Relaxed crystal structures

CsHgCl3 (P4/mmm), relaxed in r2SCAN+rVV10:
{"group": "P4/mmm", "cell": {"a": 4.281, "c": 8.073}, "sites": [["Cs", "1d", 0.5, 0.5, 0.5], ["Hg", "1a", 0, 0, 0], ["Cl", "1c", 0.5, 0.5, 0], ["Cl", "2g", 0, 0, 0.2943]]}

CsHgCl3 (Pmm2), relaxed in r2SCAN+rVV10:
{"group": "Pmm2", "cell": {"a": 4.289, "b": 8.022, "c": 4.371}, "sites": [["Cs", "1d", 0.5, 0.5, 0.5], ["Hg", "1a", 0, 0, 0.092], ["Cl", "1c", 0.5, 0, 0.4949], ["Cl", "2g", 0, 0.294, -0.0009]]}

CsHgBr3 (Pmm2), relaxed in r2SCAN+rVV10:
{"group": "Pmm2", "cell": {"a": 4.473, "b": 8.358, "c": 4.663}, "sites": [["Cs", "1d", 0.5, 0.5, 0.5], ["Hg", "1a", 0, 0, 0.1563], ["Br", "1c", 0.5, 0, 0.518], ["Br", "2g", 0, 0.2932, -0.0002]]}

CsHgI3 (Pmm2), relaxed in r2SCAN+rVV10:
{"group": "Pmm2", "cell": {"a": 4.733, "b": 8.889, "c": 5.077}, "sites": [["Cs", "1d", 0.5, 0.5, 0.5], ["Hg", "1a", 0, 0, 0.2002], ["I", "1c", 0.5, 0, 0.5379], ["I", "2g", 0, 0.2899, 0.0024]]}

CsHgI2Br (Pmm2), relaxed in r2SCAN+rVV10:
{"group": "Pmm2", "cell": {"a": 4.566, "b": 8.895, "c": 4.99}, "sites": [["Cs", "1d", 0.5, 0.5, 0.5], ["Hg", "1a", 0, 0, 0.2021], ["Br", "1c", 0.5, 0, 0.5221], ["I", "2g", 0, 0.2864, 0.0016]]}

CsHgIBr2 (Pmm2), relaxed in r2SCAN+rVV10:
{"group": "Pmm2", "cell": {"a": 4.657, "b": 8.377, "c": 4.747}, "sites": [["Cs", "1d", 0.5, 0.5, 0.5], ["Hg", "1a", 0, 0, 0.1664], ["I", "1c", 0.5, 0, 0.5379], ["Br", "2g", 0, 0.2953, 0.0007]]}
